Relaxed structures from a DFT study of Pb on Si's site at the extrinsic stacking fault on (111) in Si (Fd-3m)

They can include metastable forms, forms that only their symmetry keeps from distorting, and reference structures, such as a clean host or a free molecule. Many lattices were held, and may come from another functional. Learned potentials proposed many of the starting structures, and made any amorphous part.

A periodic cell with the fault and a point defect at one site (1 Pb and 239 Si atoms), relaxed in r2SCAN:
240
Lattice="11.54 -6.6626 0 0 13.3252 0 0 0 31.4439" pbc="T T T"
Si 9.585 -3.323 2.336
Si 3.846 -0.204 2.264
Si 0.005 0.002 2.334
Si 7.689 0.002 2.333
Si 11.516 0.022 2.336
Si 9.648 3.34 2.336
Si 1.747 3.433 2.264
Si 5.947 3.433 2.264
Si 3.847 6.657 2.333
Si 7.718 6.685 2.336
Si 1.915 9.961 2.336
Si 5.778 9.962 2.336
Si 7.693 -4.442 3.126
Si 11.489 -4.437 3.122
Si 5.792 -1.157 3.122
Si 9.61 -1.107 3.123
Pb 3.847 2.221 3.126
Si 7.745 2.225 3.122
Si 1.894 5.595 3.122
Si 5.8 5.595 3.122
Si 9.625 5.556 3.124
Si 0 8.883 3.126
Si 3.847 8.875 3.124
Si 1.902 12.167 3.122
Si 7.693 -4.442 5.483
Si 1.928 -1.112 5.483
Si 5.765 -1.112 5.482
Si 9.612 -1.108 5.48
Si 0.001 2.226 5.482
Si 7.692 2.226 5.482
Si 1.919 5.549 5.483
Si 5.774 5.549 5.482
Si 9.621 5.554 5.481
Si 0 8.883 5.483
Si 3.846 8.879 5.48
Si 3.847 2.221 5.702
Si 9.619 -5.551 6.269
Si 7.69 -2.22 6.269
Si 11.535 -2.218 6.27
Si 1.898 1.096 6.316
Si 5.795 1.096 6.316
Si 9.615 1.112 6.269
Si 7.698 4.444 6.27
Si 3.847 4.472 6.316
Si 1.923 7.771 6.269
Si 5.77 7.771 6.269
Si 0.003 11.105 6.269
Si 3.846 11.099 6.27
Si 9.616 -5.553 8.627
Si 3.846 -2.221 8.626
Si 7.694 -2.22 8.626
Si 11.538 -2.22 8.626
Si 9.617 1.11 8.626
Si 7.694 4.443 8.626
Si 11.538 4.442 8.627
Si 1.923 7.774 8.627
Si 5.769 7.774 8.626
Si 1.902 1.099 8.66
Si 5.79 1.099 8.66
Si 3.846 4.466 8.66
Si 5.771 -3.33 9.41
Si 9.616 -3.332 9.41
Si 3.846 -0.002 9.414
Si 7.708 -0.008 9.433
Si 1.921 3.333 9.415
Si 5.772 3.333 9.414
Si 9.616 3.33 9.41
Si 0.001 6.664 9.41
Si 3.846 6.68 9.433
Si 7.692 6.664 9.41
Si 11.525 6.654 9.433
Si 1.922 9.995 9.41
Si 5.769 -3.331 11.764
Si 9.616 -3.331 11.764
Si 3.846 -0.002 11.766
Si 7.701 -0.004 11.779
Si 1.921 3.333 11.767
Si 5.771 3.333 11.766
Si 9.616 3.332 11.764
Si 0 6.663 11.764
Si 3.846 6.672 11.779
Si 7.692 6.663 11.764
Si 11.531 6.658 11.779
Si 1.922 9.995 11.764
Si 3.846 2.221 12.55
Si 7.693 -4.441 12.551
Si 11.538 -4.442 12.554
Si 5.771 -1.111 12.553
Si 9.622 -1.113 12.56
Si 7.695 2.221 12.553
Si 9.61 5.549 12.56
Si 1.923 5.554 12.553
Si 5.77 5.554 12.553
Si 0 8.884 12.551
Si 3.846 8.891 12.559
Si 1.921 12.214 12.553
Si 7.693 -4.441 14.924
Si 1.923 -1.111 14.925
Si 5.77 -1.111 14.925
Si 9.619 -1.111 14.93
Si -0.001 2.222 14.926
Si 3.847 2.221 14.923
Si 7.694 2.222 14.925
Si 1.922 5.553 14.926
Si 5.771 5.553 14.925
Si 9.614 5.551 14.93
Si 0 8.884 14.924
Si 3.846 8.887 14.929
Si 5.77 -3.331 15.713
Si 9.616 -3.332 15.713
Si -0.001 0 15.711
Si 3.846 0 15.71
Si 7.693 0 15.711
Si 1.923 3.332 15.71
Si 5.77 3.332 15.71
Si 9.616 3.331 15.713
Si 0 6.664 15.713
Si 3.846 6.663 15.711
Si 7.692 6.664 15.713
Si 1.922 9.994 15.713
Si 5.771 -3.331 18.062
Si 9.617 -3.332 18.062
Si 0.001 0 18.061
Si 3.847 0 18.06
Si 7.694 0 18.061
Si 1.924 3.332 18.06
Si 5.77 3.332 18.06
Si 9.617 3.331 18.062
Si 0.001 6.663 18.062
Si 3.847 6.663 18.061
Si 7.693 6.663 18.062
Si 1.923 9.994 18.062
Si 9.617 -5.552 18.847
Si 3.847 -2.22 18.847
Si 7.694 -2.22 18.847
Si 1.924 1.111 18.845
Si 5.77 1.111 18.845
Si 9.617 1.11 18.847
Si 0.001 4.442 18.847
Si 3.847 4.441 18.845
Si 7.693 4.442 18.847
Si 1.924 7.773 18.847
Si 5.77 7.774 18.847
Si 0 11.105 18.847
Si 9.617 -5.553 21.219
Si 3.847 -2.22 21.219
Si 7.695 -2.221 21.219
Si 1.925 1.111 21.217
Si 5.77 1.111 21.217
Si 9.618 1.11 21.219
Si 0.002 4.441 21.22
Si 3.847 4.44 21.217
Si 7.693 4.441 21.22
Si 1.924 7.774 21.219
Si 5.771 7.774 21.219
Si 0 11.104 21.219
Si 5.771 -3.33 22.006
Si 9.618 -3.332 22.006
Si 0.002 0.001 22.002
Si 3.848 0.001 22.006
Si 7.693 0.001 22.001
Si 1.925 3.331 22.007
Si 5.77 3.331 22.007
Si 9.617 3.331 22.006
Si 0.002 6.663 22.006
Si 3.848 6.661 22.002
Si 7.693 6.663 22.006
Si 1.924 9.995 22.006
Si 5.771 -3.332 24.357
Si 9.617 -3.332 24.358
Si 0.004 0.001 24.351
Si 3.847 0 24.359
Si 7.691 0.001 24.351
Si 1.925 3.331 24.359
Si 5.77 3.331 24.359
Si 9.617 3.331 24.358
Si 0.001 6.662 24.358
Si 3.847 6.659 24.351
Si 7.694 6.662 24.358
Si 1.924 9.993 24.358
Si 7.694 -4.442 25.141
Si 1.924 -1.11 25.14
Si 5.771 -1.11 25.14
Si 9.613 -1.108 25.132
Si 0.002 2.22 25.14
Si 3.848 2.22 25.145
Si 7.694 2.22 25.14
Si 1.925 5.552 25.14
Si 5.77 5.552 25.14
Si 9.623 5.555 25.132
Si 0.001 8.883 25.141
Si 3.848 8.877 25.132
Si 7.694 -4.442 27.495
Si 1.925 -1.111 27.494
Si 5.769 -1.112 27.494
Si 9.606 -1.105 27.482
Si 0.001 2.222 27.494
Si 3.847 2.221 27.501
Si 7.694 2.222 27.494
Si 1.923 5.551 27.494
Si 5.772 5.551 27.494
Si 9.628 5.558 27.482
Si 0 8.883 27.496
Si 3.847 8.87 27.482
Si 9.619 -5.551 28.279
Si 7.691 -2.221 28.279
Si 11.527 -2.213 28.257
Si 1.924 1.11 28.283
Si 5.771 1.11 28.283
Si 9.616 1.112 28.279
Si 3.848 4.442 28.283
Si 7.709 4.45 28.257
Si 1.923 7.77 28.279
Si 5.772 7.771 28.279
Si 0.003 11.104 28.279
Si 3.847 11.088 28.257
Si 9.618 -5.55 30.634
Si 7.69 -2.223 30.634
Si 11.519 -2.209 30.603
Si 1.92 1.109 30.64
Si 5.774 1.108 30.64
Si 9.616 1.113 30.634
Si 3.847 4.446 30.64
Si 7.715 4.453 30.602
Si 1.921 7.77 30.634
Si 5.773 7.77 30.634
Si 0.003 11.103 30.634
Si 3.847 11.08 30.602
Si 9.614 -3.329 31.42
Si 3.847 -0.035 31.38
Si 7.696 -0.002 31.421
Si 11.536 0.002 31.421
Si 1.894 3.349 31.381
Si 5.801 3.349 31.38
Si 9.621 3.333 31.421
Si 3.847 6.666 31.422
Si 7.698 6.664 31.42
Si 11.538 6.661 31.422
Si 1.924 9.989 31.421
Si 5.77 9.989 31.421

A periodic cell with the fault and a point defect at one site (1 Pb and 239 Si atoms), relaxed in r2SCAN:
240
Lattice="11.54 -6.6626 0 0 13.3252 0 0 0 31.4439" pbc="T T T"
Si 5.766 -3.328 2.341
Si 9.613 -3.334 2.343
Si 3.846 0.005 2.342
Si 7.694 0.001 2.344
Si 1.927 3.328 2.343
Si 5.774 3.334 2.341
Si 9.621 3.33 2.342
Si 0 6.658 2.341
Si 3.847 6.663 2.344
Si 7.694 6.668 2.343
Si 1.918 9.992 2.342
Si 0 0 2.563
Si 7.689 -4.439 3.13
Si 5.768 -1.108 3.129
Si 9.617 -1.113 3.129
Si 3.851 2.224 3.13
Si 7.696 2.223 3.129
Si 1.924 5.55 3.129
Si 5.772 5.554 3.129
Si 0 8.878 3.13
Si 3.844 8.885 3.129
Si 1.949 -1.125 3.176
Si 0 2.251 3.176
Si 9.591 5.537 3.176
Si 7.693 -4.44 5.486
Si 1.944 -1.122 5.52
Si 5.771 -1.11 5.487
Si 9.618 -1.109 5.487
Si 0 2.246 5.52
Si 3.848 2.222 5.486
Si 7.693 2.222 5.487
Si 9.596 5.541 5.52
Si 1.923 5.554 5.487
Si 5.771 5.552 5.487
Si 0.001 8.883 5.486
Si 3.848 8.885 5.487
Si 9.615 -5.55 6.275
Si 3.862 -2.228 6.295
Si 7.695 -2.219 6.27
Si 1.926 1.112 6.274
Si 5.771 1.11 6.27
Si 9.616 1.112 6.271
Si 3.847 4.443 6.27
Si 7.679 4.434 6.295
Si 0.001 4.46 6.295
Si 1.925 7.774 6.27
Si 5.771 7.773 6.27
Si 0.001 11.103 6.275
Si 9.616 -5.55 8.628
Si 3.855 -2.224 8.643
Si 7.694 -2.22 8.626
Si 1.926 1.113 8.628
Si 5.771 1.112 8.626
Si 9.617 1.112 8.626
Si 3.847 4.443 8.626
Si 7.687 4.438 8.643
Si 0.001 4.452 8.643
Si 1.924 7.774 8.626
Si 5.771 7.774 8.626
Si 0.001 11.103 8.628
Si 5.776 -3.333 9.418
Si 9.616 -3.329 9.413
Si 0.001 0.001 9.407
Si 3.849 0.001 9.412
Si 7.694 0.001 9.41
Si 1.925 3.334 9.412
Si 5.765 3.329 9.418
Si 9.617 3.331 9.412
Si 0.001 6.67 9.419
Si 3.848 6.664 9.409
Si 7.693 6.664 9.412
Si 1.925 9.994 9.412
Si 5.773 -3.332 11.768
Si 9.616 -3.33 11.764
Si 0.001 0.001 11.76
Si 3.847 0.002 11.764
Si 7.694 0.001 11.762
Si 1.925 3.332 11.764
Si 5.768 3.331 11.768
Si 9.618 3.332 11.764
Si 0 6.666 11.768
Si 3.847 6.663 11.762
Si 7.694 6.664 11.764
Si 1.924 9.994 11.764
Si 1.924 -1.109 12.548
Si 5.771 -1.109 12.55
Si 0.001 2.222 12.548
Si 7.694 2.222 12.55
Si 1.924 5.553 12.55
Si 5.771 5.553 12.55
Si 9.618 5.553 12.548
Si 3.847 8.884 12.55
Si 7.695 -4.441 12.553
Si 9.617 -1.109 12.55
Si 3.846 2.221 12.553
Si 0.001 8.886 12.553
Si 7.694 -4.441 14.923
Si 1.924 -1.11 14.92
Si 5.771 -1.11 14.922
Si 9.617 -1.11 14.922
Si 0.001 2.221 14.921
Si 3.847 2.221 14.923
Si 7.694 2.221 14.922
Si 1.924 5.553 14.922
Si 5.771 5.553 14.922
Si 9.618 5.553 14.921
Si 0.001 8.884 14.923
Si 3.847 8.884 14.922
Si 5.77 -3.331 15.708
Si 9.617 -3.331 15.708
Si 0.001 0 15.707
Si 3.846 0.001 15.707
Si 7.694 0 15.708
Si 1.924 3.331 15.708
Si 5.771 3.332 15.708
Si 9.617 3.332 15.708
Si 0 6.663 15.708
Si 3.847 6.663 15.708
Si 7.694 6.663 15.707
Si 1.923 9.995 15.707
Si 5.771 -3.332 18.057
Si 9.617 -3.332 18.057
Si 0 0 18.057
Si 3.846 0 18.057
Si 7.694 0 18.058
Si 1.924 3.33 18.057
Si 5.77 3.331 18.058
Si 9.618 3.331 18.057
Si 0 6.663 18.058
Si 3.847 6.663 18.057
Si 7.695 6.663 18.056
Si 1.923 9.994 18.057
Si 9.617 -5.553 18.844
Si 3.846 -2.221 18.839
Si 7.694 -2.221 18.843
Si 1.923 1.11 18.844
Si 5.77 1.11 18.843
Si 9.616 1.111 18.843
Si 0 4.441 18.84
Si 3.846 4.442 18.843
Si 7.694 4.442 18.84
Si 1.924 7.773 18.843
Si 5.771 7.772 18.843
Si 0 11.105 18.844
Si 9.617 -5.553 21.217
Si 3.844 -2.22 21.209
Si 7.694 -2.222 21.216
Si 1.923 1.109 21.217
Si 5.77 1.109 21.215
Si 9.616 1.11 21.216
Si 0 4.438 21.209
Si 3.846 4.441 21.215
Si 7.696 4.443 21.209
Si 1.923 7.772 21.215
Si 5.77 7.772 21.215
Si 0 11.104 21.217
Si 5.765 -3.329 21.994
Si 9.618 -3.332 22.002
Si 0 -0.001 22.007
Si 3.846 -0.002 22.002
Si 7.693 -0.001 22.003
Si 1.922 3.331 22.002
Si 5.775 3.333 21.994
Si 9.616 3.332 22.002
Si 0 6.657 21.994
Si 3.847 6.662 22.003
Si 7.694 6.661 22.002
Si 1.924 9.994 22.002
Si 5.759 -3.326 24.342
Si 5.78 3.336 24.342
Si 0 6.649 24.343
Si 9.615 -3.333 24.354
Si 3.846 0 24.354
Si 7.693 -0.001 24.356
Si 1.924 3.329 24.354
Si 9.617 3.33 24.354
Si 3.846 6.662 24.356
Si 7.693 6.663 24.354
Si 1.922 9.992 24.354
Si 0 13.324 24.361
Si 7.679 -4.435 25.117
Si 1.924 -1.112 25.143
Si 5.768 -1.11 25.138
Si 9.616 -1.114 25.139
Si 0 2.22 25.143
Si 3.86 2.228 25.116
Si 7.695 2.22 25.139
Si 1.924 5.549 25.138
Si 5.771 5.553 25.138
Si 9.616 5.551 25.143
Si 0 8.866 25.116
Si 3.844 8.883 25.138
Si 7.672 -4.43 27.462
Si 1.926 -1.113 27.5
Si 5.769 -1.108 27.494
Si 9.614 -1.113 27.494
Si 0 2.223 27.5
Si 3.867 2.232 27.461
Si 7.696 2.219 27.494
Si 1.925 5.549 27.494
Si 9.613 5.549 27.5
Si 5.77 5.555 27.494
Si 0 8.858 27.462
Si 3.843 8.881 27.494
Si 9.586 -5.536 28.24
Si 1.954 1.127 28.24
Si 0 11.069 28.24
Si 3.849 -2.223 28.281
Si 7.689 -2.22 28.28
Si 5.773 1.112 28.28
Si 9.617 1.105 28.28
Si 0 4.444 28.281
Si 3.85 4.443 28.28
Si 7.69 4.439 28.281
Si 1.922 7.768 28.28
Si 5.766 7.775 28.28
Si 9.44 -5.45 30.568
Si 3.842 -2.218 30.636
Si 7.669 -2.198 30.639
Si 5.801 1.119 30.639
Si 9.608 1.078 30.639
Si 2.099 1.212 30.567
Si 0 4.436 30.637
Si 7.697 4.444 30.636
Si 3.87 4.464 30.639
Si 1.93 7.741 30.639
Si 5.738 7.782 30.639
Si 0 10.9 30.567
Si 5.763 -3.328 31.428
Si 9.587 -3.289 31.426
Pb -0.001 0 31.43
Si 3.898 0.004 31.426
Si 7.693 0 31.43
Si 5.777 3.335 31.428
Si 9.594 3.284 31.426
Si 1.953 3.373 31.426
Si 0 6.654 31.428
Si 3.846 6.662 31.43
Si 7.641 6.666 31.426
Si 1.945 9.947 31.426
